Relaxed structures from a DFT study of these cases:
- the Ta-H pair (Ta on Cu's site and interstitial H) in Cu (Fm-3m); 108-site supercell
- Ta on Cu's site in Cu (Fm-3m); 108-site supercell
- interstitial H in Cu (Fm-3m); 108-site supercell

They can include metastable forms, forms that only their symmetry keeps from distorting, and reference structures, such as a clean host or a free molecule. Many lattices were held, and may come from another functional. Learned potentials proposed many of the starting structures, and made any amorphous part.

A supercell with Ta in place of Cu and interstitial H (107 Cu, 1 H and 1 Ta atoms), relaxed in r2SCAN:
109
Lattice="0 0 10.7158 10.7158 0 0 0 10.7158 0" pbc="T T T"
Cu 1.786 1.789 0.001
Cu 0.022 3.594 0
Cu 3.55 3.594 0
Cu 1.786 5.358 0.003
Cu 5.355 5.358 0.001
Cu 8.932 5.358 0.001
Cu 0.022 7.122 0
Cu 3.55 7.122 0
Cu 1.786 8.927 0.001
Cu 1.786 0 1.786
Cu 5.28 0 1.822
Cu 9.008 0 1.822
Cu 0.014 1.803 1.798
Cu 3.558 1.803 1.798
Cu 7.144 1.864 1.822
Cu 1.786 3.58 1.793
Cu 5.341 3.586 1.798
Cu 8.947 3.586 1.798
Cu 0.008 5.358 1.793
Cu 3.564 5.358 1.793
Cu 7.144 5.358 1.786
Cu 1.786 7.136 1.793
Cu 5.341 7.13 1.798
Cu 8.947 7.13 1.798
Cu 0.014 8.913 1.798
Cu 3.558 8.913 1.798
Cu 7.144 8.852 1.822
H 7.144 0 1.921
Cu 0.018 0 3.594
Cu 3.554 0 3.594
Cu 1.786 1.793 3.577
Cu 5.339 1.805 3.602
Cu 8.949 1.805 3.602
Cu 0.009 3.581 3.578
Cu 3.562 3.581 3.578
Cu 7.144 3.59 3.594
Cu 1.786 5.358 3.576
Cu 5.351 5.358 3.577
Cu 8.937 5.358 3.577
Cu 0.009 7.134 3.578
Cu 3.562 7.134 3.578
Cu 7.144 7.126 3.594
Cu 1.786 8.923 3.577
Cu 5.339 8.911 3.602
Cu 8.949 8.911 3.602
Cu 7.144 0 3.676
Cu 1.786 0 5.352
Cu 5.34 0 5.374
Cu 8.948 0 5.374
Cu 0.016 1.799 5.361
Cu 3.556 1.799 5.361
Cu 7.144 1.804 5.374
Cu 1.786 3.581 5.356
Cu 5.345 3.588 5.361
Cu 8.943 3.588 5.361
Cu 0.009 5.358 5.356
Cu 3.563 5.358 5.356
Cu 7.144 5.358 5.352
Cu 1.786 7.135 5.356
Cu 5.345 7.128 5.361
Cu 8.943 7.128 5.361
Cu 0.016 8.917 5.361
Cu 3.556 8.917 5.361
Cu 7.144 8.911 5.374
Cu 0.033 0 7.121
Cu 3.539 0 7.121
Cu 7.144 0 7.146
Cu 1.786 1.797 7.136
Cu 5.337 1.807 7.128
Cu 8.951 1.807 7.128
Cu 0.012 3.584 7.138
Cu 3.56 3.584 7.138
Cu 7.144 3.604 7.121
Cu 1.786 5.358 7.139
Cu 5.347 5.358 7.136
Cu 8.941 5.358 7.136
Cu 0.012 7.132 7.138
Cu 3.56 7.132 7.138
Cu 7.144 7.111 7.121
Cu 1.786 8.919 7.136
Cu 5.337 8.909 7.128
Cu 8.951 8.909 7.128
Cu 1.786 0 8.926
Cu 5.298 0 8.868
Cu 8.99 0 8.868
Cu 0.022 1.804 8.915
Cu 3.55 1.804 8.915
Cu 7.144 1.846 8.868
Cu 1.786 3.583 8.925
Cu 5.34 3.594 8.915
Cu 8.948 3.594 8.915
Cu 0.011 5.358 8.925
Cu 3.561 5.358 8.925
Cu 7.144 5.358 8.926
Cu 1.786 7.133 8.925
Cu 5.34 7.122 8.915
Cu 8.948 7.122 8.915
Cu 0.022 8.912 8.915
Cu 3.55 8.912 8.915
Cu 7.144 8.87 8.868
Cu 0.006 0 10.707
Cu 3.566 0 10.707
Ta 7.144 0 10.653
Cu 5.31 1.834 10.702
Cu 8.978 1.834 10.702
Cu 7.144 3.578 10.707
Cu 7.144 7.138 10.707
Cu 5.31 8.881 10.702
Cu 8.978 8.881 10.702

A supercell with Ta in place of Cu and interstitial H (107 Cu, 1 H and 1 Ta atoms), relaxed in r2SCAN:
109
Lattice="0 0 10.7158 10.7158 0 0 0 10.7158 0" pbc="T T T"
Cu 0.021 3.591 0
Cu 1.787 5.356 -0.001
Cu 3.553 7.123 0
Cu 1.789 0.004 1.787
Cu 5.313 0.005 1.831
Cu 8.971 0.042 1.827
Cu 0.022 1.801 1.798
Cu 3.557 1.8 1.797
Cu 7.139 1.831 1.831
Cu 1.789 3.579 1.794
Cu 5.344 3.587 1.797
Cu 8.943 3.588 1.799
Cu 0.015 5.352 1.795
Cu 3.565 5.355 1.794
Cu 7.14 5.355 1.787
Cu 1.792 7.129 1.795
Cu 5.343 7.122 1.798
Cu 8.944 7.089 1.8
Cu 0.054 8.916 1.8
Cu 3.556 8.917 1.799
Cu 7.102 8.889 1.827
H 8.966 8.894 1.822
Cu 0.026 0.007 3.598
Cu 3.553 0 3.593
Cu 7.135 0.009 3.585
Cu 1.79 1.794 3.581
Cu 5.342 1.802 3.589
Cu 8.942 1.801 3.594
Cu 0.009 3.576 3.581
Cu 3.566 3.578 3.579
Cu 7.144 3.591 3.593
Cu 1.792 5.352 3.582
Cu 5.35 5.354 3.581
Cu 8.939 5.352 3.587
Cu 0.02 7.124 3.592
Cu 3.568 7.135 3.581
Cu 7.137 7.118 3.598
Cu 1.792 8.921 3.587
Cu 5.343 8.918 3.594
Cu 8.944 8.916 3.626
Cu 1.787 0.001 5.359
Cu 5.352 0.003 5.361
Cu 8.931 0.004 5.361
Cu 0.009 1.794 5.361
Cu 3.563 1.794 5.357
Cu 7.141 1.792 5.361
Cu 1.787 3.576 5.359
Cu 5.35 3.581 5.357
Cu 8.937 3.579 5.361
Cu 0.01 5.352 5.364
Cu 3.568 5.356 5.359
Cu 7.143 5.356 5.359
Cu 1.792 7.134 5.364
Cu 5.35 7.135 5.361
Cu 8.939 7.129 5.364
Cu 0.015 8.921 5.364
Cu 3.565 8.922 5.361
Cu 7.14 8.929 5.361
Cu 0.021 0 7.124
Cu 3.548 0.003 7.12
Cu 7.142 0.002 7.141
Cu 1.785 1.794 7.134
Cu 5.341 1.803 7.125
Cu 8.941 1.8 7.129
Cu 0.007 3.578 7.138
Cu 3.563 3.581 7.135
Cu 7.141 3.596 7.12
Cu 1.787 5.356 7.139
Cu 5.35 5.359 7.134
Cu 8.937 5.355 7.137
Cu 0.009 7.135 7.14
Cu 3.566 7.137 7.138
Cu 7.144 7.123 7.124
Cu 1.789 8.922 7.137
Cu 5.344 8.918 7.129
Cu 8.943 8.917 7.128
Cu 1.789 0.003 8.924
Cu 5.302 0.005 8.874
Cu 8.975 0.005 8.885
Cu 0.018 1.802 8.914
Cu 3.553 1.803 8.913
Cu 7.139 1.842 8.874
Cu 1.785 3.581 8.922
Cu 5.341 3.591 8.913
Cu 8.941 3.587 8.916
Cu 0.009 5.354 8.922
Cu 3.563 5.359 8.922
Cu 7.141 5.355 8.924
Cu 1.79 7.135 8.922
Cu 5.342 7.126 8.914
Cu 8.942 7.122 8.914
Cu 0.022 8.918 8.914
Cu 3.557 8.918 8.916
Cu 7.139 8.885 8.885
Cu 0.013 0.009 10.707
Cu 3.569 0.002 10.714
Ta 7.114 0.03 10.686
Cu 1.789 1.792 10.713
Cu 5.302 1.842 10.711
Cu 8.975 1.831 10.711
Cu 3.548 3.596 10.713
Cu 7.142 3.575 10.714
Cu 5.352 5.355 10.713
Cu 8.931 5.355 10.712
Cu 0.026 7.118 10.708
Cu 7.135 7.131 10.707
Cu 1.789 8.929 10.712
Cu 5.313 8.885 10.711
Cu 8.971 8.889 10.674

A supercell with Ta in place of Cu and interstitial H (107 Cu, 1 H and 1 Ta atoms), relaxed in r2SCAN:
109
Lattice="0 0 10.7158 10.7158 0 0 0 10.7158 0" pbc="T T T"
Cu 0 0 0.009
Cu 3.571 0 0.036
Ta 7.158 0 0.011
Cu 1.776 1.798 0.012
Cu 5.326 1.837 0.011
Cu 8.977 1.835 0.003
Cu 0.018 3.597 0.003
Cu 3.553 3.594 0.005
Cu 7.148 3.581 0.003
Cu 1.785 5.358 0.003
Cu 5.358 5.358 0.001
Cu 8.932 5.358 0.002
Cu 0.018 7.119 0.003
Cu 3.553 7.122 0.005
Cu 7.148 7.135 0.003
Cu 1.776 8.918 0.012
Cu 5.326 8.879 0.011
Cu 8.977 8.881 0.003
Cu 1.781 0 1.791
Cu 5.322 0 1.834
Cu 8.978 0 1.838
Cu 0.012 1.804 1.804
Cu 3.558 1.805 1.801
Cu 7.148 1.835 1.834
Cu 1.785 3.584 1.797
Cu 5.349 3.592 1.802
Cu 8.943 3.591 1.801
Cu 0.007 5.358 1.795
Cu 3.565 5.358 1.794
Cu 7.146 5.358 1.79
Cu 1.785 7.131 1.797
Cu 5.349 7.124 1.802
Cu 8.943 7.125 1.801
Cu 0.012 8.912 1.804
Cu 3.558 8.911 1.801
Cu 7.148 8.881 1.834
Cu 0.021 0 3.594
Cu 3.553 0 3.595
Cu 7.147 0 3.578
Cu 1.784 1.795 3.579
Cu 5.347 1.801 3.588
Cu 8.943 1.801 3.587
Cu 0.005 3.581 3.579
Cu 3.565 3.581 3.579
Cu 7.146 3.595 3.592
Cu 1.784 5.358 3.577
Cu 5.352 5.358 3.579
Cu 8.937 5.358 3.581
Cu 0.005 7.134 3.579
Cu 3.565 7.135 3.579
Cu 7.146 7.121 3.592
Cu 1.784 8.921 3.579
Cu 5.347 8.915 3.588
Cu 8.943 8.915 3.587
Cu 1.78 0 5.355
Cu 5.362 0 5.355
Cu 8.934 0 5.355
Cu 0.003 1.797 5.353
Cu 3.562 1.8 5.355
Cu 7.148 1.792 5.353
Cu 1.782 3.583 5.353
Cu 5.353 3.584 5.353
Cu 8.936 3.582 5.357
Cu 0.003 5.358 5.356
Cu 3.565 5.358 5.355
Cu 7.145 5.358 5.357
Cu 1.782 7.133 5.353
Cu 5.353 7.132 5.353
Cu 8.936 7.134 5.357
Cu 0.003 8.919 5.353
Cu 3.562 8.915 5.355
Cu 7.148 8.924 5.353
Cu 0.018 0 7.117
Cu 3.552 0 7.087
Cu 7.15 0 7.129
Cu 1.772 1.806 7.124
Cu 5.356 1.809 7.116
Cu 8.942 1.8 7.127
Cu 0.001 3.584 7.135
Cu 3.564 3.583 7.13
Cu 7.147 3.595 7.122
Cu 1.782 5.358 7.136
Cu 5.352 5.358 7.134
Cu 8.935 5.358 7.136
Cu 0.001 7.132 7.135
Cu 3.564 7.133 7.13
Cu 7.147 7.121 7.122
Cu 1.772 8.91 7.124
Cu 5.356 8.906 7.116
Cu 8.942 8.916 7.127
Cu 1.736 0 8.93
H 3.534 0 8.907
Cu 5.359 0 8.877
Cu 8.979 0 8.885
Cu 0.011 1.807 8.918
Cu 3.556 1.837 8.917
Cu 7.147 1.833 8.886
Cu 1.78 3.584 8.923
Cu 5.351 3.59 8.917
Cu 8.941 3.589 8.918
Cu 0.005 5.358 8.924
Cu 3.564 5.358 8.922
Cu 7.145 5.358 8.928
Cu 1.78 7.132 8.923
Cu 5.351 7.126 8.917
Cu 8.941 7.126 8.918
Cu 0.011 8.909 8.918
Cu 3.556 8.879 8.917
Cu 7.147 8.883 8.886

A supercell with Ta in place of Cu and interstitial H (107 Cu, 1 H and 1 Ta atoms), relaxed in r2SCAN:
109
Lattice="0 0 10.7158 10.7158 0 0 0 10.7158 0" pbc="T T T"
Cu 3.551 7.123 0
Cu 5.306 8.878 0.001
H 8.234 1.09 1.09
Cu 0.03 1.801 1.801
Cu 3.551 1.8 1.8
Cu 1.79 3.585 1.795
Cu 5.319 3.609 1.799
Cu 8.945 3.602 1.801
Cu 0.013 5.362 1.795
Cu 3.559 5.364 1.796
Cu 7.139 5.355 1.788
Cu 1.792 7.131 1.796
Cu 5.341 7.125 1.8
Cu 8.944 7.123 1.8
Cu 0.038 8.891 1.799
Cu 3.553 8.913 1.8
Cu 7.137 8.874 1.832
Cu 1.783 10.711 1.788
Cu 5.302 10.709 1.832
Cu 7.037 1.885 1.885
Cu 9.029 10.609 1.885
Cu 1.79 1.795 3.585
Cu 5.319 1.799 3.609
Cu 8.945 1.801 3.602
Cu 0.006 3.578 3.578
Cu 3.559 3.585 3.585
Cu 7.141 3.604 3.604
Cu 1.787 5.359 3.584
Cu 5.345 5.363 3.587
Cu 8.938 5.362 3.585
Cu 0.013 7.131 3.585
Cu 3.566 7.138 3.584
Cu 7.141 7.117 3.594
Cu 1.791 8.917 3.587
Cu 5.342 8.914 3.589
Cu 8.943 8.891 3.609
Cu 0.032 10.713 3.604
Cu 3.545 10.713 3.594
Cu 7.136 10.708 3.585
Cu 0.013 1.795 5.362
Cu 3.559 1.796 5.364
Cu 7.139 1.788 5.355
Cu 1.787 3.584 5.359
Cu 5.345 3.587 5.363
Cu 8.938 3.585 5.362
Cu 0.012 5.359 5.359
Cu 3.567 5.364 5.364
Cu 7.142 5.361 5.361
Cu 1.792 7.139 5.364
Cu 5.35 7.138 5.362
Cu 8.939 7.131 5.364
Cu 0.015 8.917 5.363
Cu 3.566 8.922 5.362
Cu 7.14 8.921 5.36
Cu 1.789 10.714 5.361
Cu 5.349 10.712 5.36
Cu 8.932 10.711 5.355
Cu 3.551 0 7.123
Cu 1.792 1.796 7.131
Cu 5.341 1.8 7.125
Cu 8.944 1.8 7.123
Cu 0.013 3.585 7.131
Cu 3.566 3.584 7.138
Cu 7.141 3.594 7.117
Cu 1.792 5.364 7.139
Cu 5.35 5.362 7.138
Cu 8.939 5.364 7.131
Cu 0.012 7.138 7.138
Cu 3.569 7.141 7.141
Cu 7.144 7.123 7.123
Cu 1.79 8.922 7.138
Cu 5.345 8.917 7.131
Cu 8.944 8.913 7.125
Cu 0.022 10.713 7.117
Cu 7.141 10.713 7.135
Cu 5.306 0.001 8.878
Cu 0.038 1.799 8.891
Cu 3.553 1.8 8.913
Cu 7.137 1.832 8.874
Cu 1.791 3.587 8.917
Cu 5.342 3.589 8.914
Cu 8.943 3.609 8.891
Cu 0.015 5.363 8.917
Cu 3.566 5.362 8.922
Cu 7.14 5.36 8.921
Cu 1.79 7.138 8.922
Cu 5.345 7.131 8.917
Cu 8.944 7.125 8.913
Cu 0.017 8.914 8.914
Cu 3.559 8.917 8.917
Cu 7.144 8.878 8.878
Cu 1.788 10.712 8.921
Cu 8.975 10.709 8.874
Cu 9.029 1.885 10.609
Cu 1.783 1.788 10.711
Cu 5.302 1.832 10.709
Cu 0.032 3.604 10.713
Cu 3.545 3.594 10.713
Cu 7.136 3.585 10.708
Cu 1.789 5.361 10.714
Cu 5.349 5.36 10.712
Cu 8.932 5.355 10.711
Cu 0.022 7.117 10.713
Cu 7.141 7.135 10.713
Cu 1.788 8.921 10.712
Cu 8.975 8.874 10.709
Cu 0.013 10.708 10.708
Cu 3.563 10.713 10.713
Ta 7.129 10.701 10.701

A supercell with Ta in place of Cu and interstitial H (107 Cu, 1 H and 1 Ta atoms), relaxed in r2SCAN:
109
Lattice="0 0 10.7158 10.7158 0 0 0 10.7158 0" pbc="T T T"
Cu 0.02 1.802 1.797
Cu 3.54 1.805 1.791
Cu 7.205 1.898 1.785
Cu 1.782 3.585 1.791
Cu 5.339 3.604 1.791
Cu 8.963 3.608 1.798
Cu 0.014 5.362 1.791
Cu 3.559 5.362 1.791
Cu 7.148 5.359 1.785
Cu 1.782 7.13 1.791
Cu 5.342 7.124 1.797
Cu 8.95 7.122 1.795
Cu 0.022 8.91 1.795
Cu 3.536 8.897 1.798
Cu 7.151 8.869 1.823
Cu 1.785 10.712 1.785
Cu 5.245 10.655 1.785
Cu 8.991 10.709 1.823
H 6.247 0.897 2.676
Cu 1.785 1.796 3.584
Cu 5.298 1.845 3.632
Cu 8.96 1.805 3.593
Cu 0.013 3.584 3.583
Cu 3.553 3.59 3.581
Cu 7.15 3.608 3.599
Cu 1.784 5.36 3.582
Cu 5.348 5.359 3.584
Cu 8.944 5.363 3.584
Cu 0.009 7.134 3.581
Cu 3.559 7.131 3.583
Cu 7.147 7.121 3.594
Cu 1.78 8.915 3.584
Cu 5.339 8.9 3.593
Cu 8.954 8.906 3.587
Cu 0.023 10.713 3.594
Cu 3.535 10.709 3.599
Cu 7.194 10.665 3.621
Cu 0.013 1.795 5.363
Cu 3.551 1.796 5.372
Cu 7.149 1.794 5.37
Cu 1.783 3.582 5.365
Cu 5.348 3.593 5.372
Cu 8.94 3.583 5.361
Cu 0.008 5.359 5.363
Cu 3.562 5.36 5.365
Cu 7.146 5.362 5.364
Cu 1.785 7.136 5.363
Cu 5.348 7.131 5.363
Cu 8.941 7.133 5.362
Cu 0.011 8.918 5.362
Cu 3.561 8.919 5.361
Cu 7.145 8.915 5.368
Cu 1.781 10.714 5.364
Cu 5.35 10.711 5.37
Cu 8.945 10.715 5.368
Cu 1.782 1.795 7.141
Cu 5.342 1.802 7.13
Cu 8.947 1.801 7.13
Cu 0.008 3.581 7.139
Cu 3.561 3.583 7.143
Cu 7.145 3.596 7.127
Cu 1.785 5.359 7.14
Cu 5.349 5.362 7.141
Cu 8.94 5.359 7.137
Cu 0.008 7.136 7.138
Cu 3.563 7.136 7.139
Cu 7.145 7.123 7.125
Cu 1.785 8.92 7.137
Cu 5.343 8.913 7.13
Cu 8.946 8.914 7.131
Cu 0.021 10.714 7.125
Cu 3.548 10.715 7.127
Cu 7.146 10.714 7.137
Cu 8.977 0 8.882
Cu 0.014 1.8 8.916
Cu 3.552 1.8 8.914
Cu 7.146 1.831 8.883
Cu 1.785 3.581 8.922
Cu 5.343 3.591 8.914
Cu 8.945 3.591 8.914
Cu 0.01 5.358 8.919
Cu 3.563 5.359 8.922
Cu 7.145 5.362 8.923
Cu 1.785 7.134 8.919
Cu 5.344 7.13 8.916
Cu 8.945 7.128 8.914
Cu 0.016 8.914 8.914
Cu 3.553 8.914 8.914
Cu 7.144 8.883 8.882
Cu 1.782 10.714 8.923
Cu 5.313 10.713 8.883
Cu 3.551 -0.001 10.7
Cu 1.78 1.79 10.71
Cu 5.313 1.831 10.702
Cu 8.981 1.834 10.71
Cu 0.023 3.596 10.711
Cu 3.551 3.593 10.714
Cu 7.145 3.592 10.7
Cu 1.786 5.357 10.711
Cu 5.354 5.363 10.71
Cu 8.938 5.362 10.709
Cu 0.023 7.12 10.71
Cu 3.548 7.121 10.711
Cu 7.146 7.135 10.71
Cu 1.782 8.922 10.709
Cu 5.31 8.879 10.71
Cu 8.981 8.879 10.712
Cu 0.009 10.713 10.71
Ta 7.154 10.706 10.704
